Relaxed crystal structures

RbAg7Bi8F32 (P4/mmm), relaxed in r2SCAN0:
{"group": "P4/mmm", "cell": {"a": 7.892, "c": 11.806}, "sites": [["Rb", "1a", 0, 0, 0], ["Ag", "2f", 0, 0.5, 0], ["Ag", "1c", 0.5, 0.5, 0], ["Ag", "1b", 0, 0, 0.5], ["Ag", "2e", 0, 0.5, 0.5], ["Ag", "1d", 0.5, 0.5, 0.5], ["Bi", "8r", 0.2516, 0.2516, 0.2541], ["F", "8s", 0.2616, 0, 0.1458], ["F", "8t", 0.2531, 0.5, 0.1418], ["F", "8s", 0.2506, 0, 0.3646], ["F", "8t", 0.2513, 0.5, 0.3641]]}

CsAg7Bi8F32 (P4/mmm), relaxed in r2SCAN0:
{"group": "P4/mmm", "cell": {"a": 7.902, "c": 11.924}, "sites": [["Cs", "1a", 0, 0, 0], ["Ag", "2f", 0, 0.5, 0], ["Ag", "1c", 0.5, 0.5, 0], ["Ag", "1b", 0, 0, 0.5], ["Ag", "2e", 0, 0.5, 0.5], ["Ag", "1d", 0.5, 0.5, 0.5], ["Bi", "8r", 0.2528, 0.2528, 0.2569], ["F", "8s", 0.2709, 0, 0.1512], ["F", "8t", 0.256, 0.5, 0.1447], ["F", "8s", 0.2511, 0, 0.3663], ["F", "8t", 0.2524, 0.5, 0.3655]]}

TlAg7Bi8F32 (P4/mmm), relaxed in r2SCAN0:
{"group": "P4/mmm", "cell": {"a": 7.895, "c": 11.823}, "sites": [["Tl", "1a", 0, 0, 0], ["Ag", "2f", 0, 0.5, 0], ["Ag", "1c", 0.5, 0.5, 0], ["Ag", "1b", 0, 0, 0.5], ["Ag", "2e", 0, 0.5, 0.5], ["Ag", "1d", 0.5, 0.5, 0.5], ["Bi", "8r", 0.2519, 0.2519, 0.2546], ["F", "8s", 0.2632, 0, 0.1465], ["F", "8t", 0.2537, 0.5, 0.1425], ["F", "8s", 0.2508, 0, 0.3647], ["F", "8t", 0.2515, 0.5, 0.3645]]}

CsAg7Bi8F32 (I4/mmm), relaxed in r2SCAN0:
{"group": "I4/mmm", "cell": {"a": 11.17, "c": 11.93}, "sites": [["Cs", "2a", 0, 0, 0], ["Ag", "2b", 0, 0, 0.5], ["Ag", "4c", 0, 0.5, 0], ["Ag", "8h", 0.2482, 0.2482, 0], ["Bi", "16n", 0, 0.2526, 0.2591], ["F", "16m", 0.1347, 0.1347, 0.1537], ["F", "16m", 0.3741, 0.3741, 0.1314], ["F", "32o", 0.376, 0.1222, 0.1391]]}

CsAg7Bi8F32 (P4/mmm), no spin, relaxed in r2SCAN0:
{"group": "P4/mmm", "cell": {"a": 11.176, "c": 5.964}, "sites": [["Cs", "1a", 0, 0, 0], ["Ag", "1c", 0.5, 0.5, 0], ["Ag", "2f", 0, 0.5, 0], ["Ag", "4j", 0.2529, 0.2529, 0], ["Bi", "4m", 0.2563, 0, 0.5], ["Bi", "4o", 0.2504, 0.5, 0.5], ["F", "8r", 0.1367, 0.1367, 0.2903], ["F", "8r", 0.3748, 0.3748, 0.2781], ["F", "16u", 0.3787, 0.124, 0.2796]]}

CsAg7Bi8F32 (Immm), relaxed in r2SCAN0:
{"group": "Immm", "cell": {"a": 7.894, "b": 15.802, "c": 11.935}, "sites": [["Cs", "2a", 0, 0, 0], ["Ag", "2b", 0, 0.5, 0.5], ["Ag", "2c", 0.5, 0.5, 0], ["Ag", "2d", 0.5, 0, 0.5], ["Ag", "4g", 0, 0.2456, 0], ["Ag", "4h", 0, 0.2541, 0.5], ["Bi", "16o", 0.2525, 0.1265, 0.2597], ["F", "8m", 0.2764, 0, 0.1517], ["F", "8m", 0.248, 0, 0.367], ["F", "16o", 0.2461, 0.2484, 0.1393], ["F", "8l", 0, 0.1313, 0.1555], ["F", "8l", 0, 0.3742, 0.1307], ["F", "8l", 0, 0.3681, 0.3515], ["F", "8l", 0, 0.1276, 0.3698]]}

CsAg7Bi8F32 (I4/mmm), relaxed in PBEsol:
{"group": "I4/mmm", "cell": {"a": 11.193, "c": 11.878}, "sites": [["Cs", "2a", 0, 0, 0], ["Ag", "2b", 0, 0, 0.5], ["Ag", "4c", 0, 0.5, 0], ["Ag", "8h", 0.2485, 0.2485, 0], ["Bi", "16n", 0, 0.2527, 0.2588], ["F", "16m", 0.135, 0.135, 0.1519], ["F", "16m", 0.3741, 0.3741, 0.13], ["F", "32o", 0.3757, 0.122, 0.1372]]}

CsAg7Bi8F32 (Cm), relaxed in r2SCAN0:
{"group": "Im", "cell": {"a": 11.539, "b": 11.468, "c": 11.412, "beta": 89.73}, "sites": [["Cs", "2a", 0.2453, 0, 0.283], ["Bi", "2a", 0, 0, 0.0044], ["Ag", "2a", 0.4977, 0, 0.0072], ["Ag", "2a", 0.5054, 0, 0.5], ["Ag", "2a", -0.0075, 0, 0.5001], ["Ag", "4b", 0.2516, 0.2491, 0.0044], ["Ag", "4b", 0.7495, 0.2488, -0.0019], ["Bi", "2a", 0.7427, 0, 0.2422], ["Bi", "2a", 0.749, 0, 0.7367], ["Bi", "2a", 0.2505, 0, 0.7433], ["Bi", "4b", -0.0033, 0.2581, 0.2638], ["Bi", "4b", 0.5014, 0.2474, 0.2514], ["F", "4b", 0.0973, 0.124, 0.1209], ["F", "4b", 0.3931, 0.1441, 0.1397], ["F", "4b", 0.628, 0.1236, 0.1328], ["F", "4b", 0.8693, 0.1134, 0.1136], ["F", "4b", 0.1366, 0.3813, 0.1295], ["F", "4b", 0.3753, 0.3798, 0.1361], ["F", "4b", 0.6397, 0.3852, 0.1407], ["F", "4b", 0.8696, 0.3832, 0.1416], ["F", "4b", 0.0866, 0.1598, 0.3955], ["F", "4b", 0.4069, 0.1558, 0.3851], ["F", "4b", 0.6303, 0.1236, 0.3558], ["F", "4b", 0.8684, 0.1303, 0.3452], ["F", "4b", 0.1213, 0.3796, 0.3544], ["F", "4b", 0.3843, 0.3827, 0.3651], ["F", "4b", 0.6231, 0.382, 0.3806], ["F", "4b", 0.8852, 0.3662, 0.3744]]}

AgBiF4 (Cm), no spin, relaxed in r2SCAN0:
{"group": "Im", "cell": {"a": 11.286, "b": 11.274, "c": 11.502, "beta": 89.97}, "sites": [["Ag", "2a", 0.2453, 0, 0.283], ["Bi", "2a", 0.0012, 0, 0.0301], ["Ag", "2a", 0.4899, 0, 0.0294], ["Ag", "2a", 0.4936, 0, 0.5261], ["Ag", "2a", -0.0016, 0, 0.528], ["Ag", "4b", 0.2481, 0.2507, 0.0293], ["Ag", "4b", 0.7429, 0.2555, 0.0266], ["Bi", "2a", 0.7403, 0, 0.2754], ["Bi", "2a", 0.7427, 0, 0.7711], ["Bi", "2a", 0.2489, 0, 0.769], ["Bi", "4b", -0.0018, 0.2494, 0.2868], ["Bi", "4b", 0.4878, 0.2398, 0.2773], ["F", "4b", 0.1042, 0.1214, 0.1492], ["F", "4b", 0.3793, 0.1363, 0.1626], ["F", "4b", 0.6199, 0.1232, 0.1649], ["F", "4b", 0.868, 0.1179, 0.1522], ["F", "4b", 0.1269, 0.3789, 0.1635], ["F", "4b", 0.3689, 0.3783, 0.1685], ["F", "4b", 0.6283, 0.3813, 0.1697], ["F", "4b", 0.8651, 0.3817, 0.1641], ["F", "4b", 0.1067, 0.1369, 0.3956], ["F", "4b", 0.3813, 0.1363, 0.3948], ["F", "4b", 0.6227, 0.1233, 0.3883], ["F", "4b", 0.8699, 0.126, 0.3834], ["F", "4b", 0.1176, 0.3737, 0.3885], ["F", "4b", 0.3755, 0.3795, 0.3993], ["F", "4b", 0.6152, 0.3827, 0.4113], ["F", "4b", 0.8771, 0.3672, 0.393]]}

CsAg7Bi8F32 (Imm2), relaxed in r2SCAN0:
{"group": "Imm2", "cell": {"a": 11.206, "b": 11.656, "c": 11.688}, "sites": [["Cs", "2a", 0, 0, 0.0072], ["Ag", "2a", 0, 0, 0.4941], ["Bi", "2b", 0, 0.5, -0.0233], ["Bi", "2b", 0, 0.5, 0.5131], ["Ag", "8e", 0.2456, 0.2511, 0], ["Ag", "4c", 0.2406, 0, 0.2554], ["Bi", "4c", 0.2588, 0, 0.7431], ["Bi", "4d", 0, 0.2366, 0.2641], ["Bi", "4d", 0, 0.2419, 0.7382], ["F", "8e", 0.1258, 0.1511, 0.1518], ["F", "8e", 0.3849, 0.1168, 0.1126], ["F", "8e", 0.1308, 0.39, 0.1326], ["F", "8e", 0.3811, 0.369, 0.133], ["F", "8e", 0.1169, 0.1393, 0.3755], ["F", "8e", 0.3861, 0.1152, 0.3773], ["F", "8e", 0.1319, 0.39, 0.365], ["F", "8e", 0.3753, 0.3544, 0.3485]]}
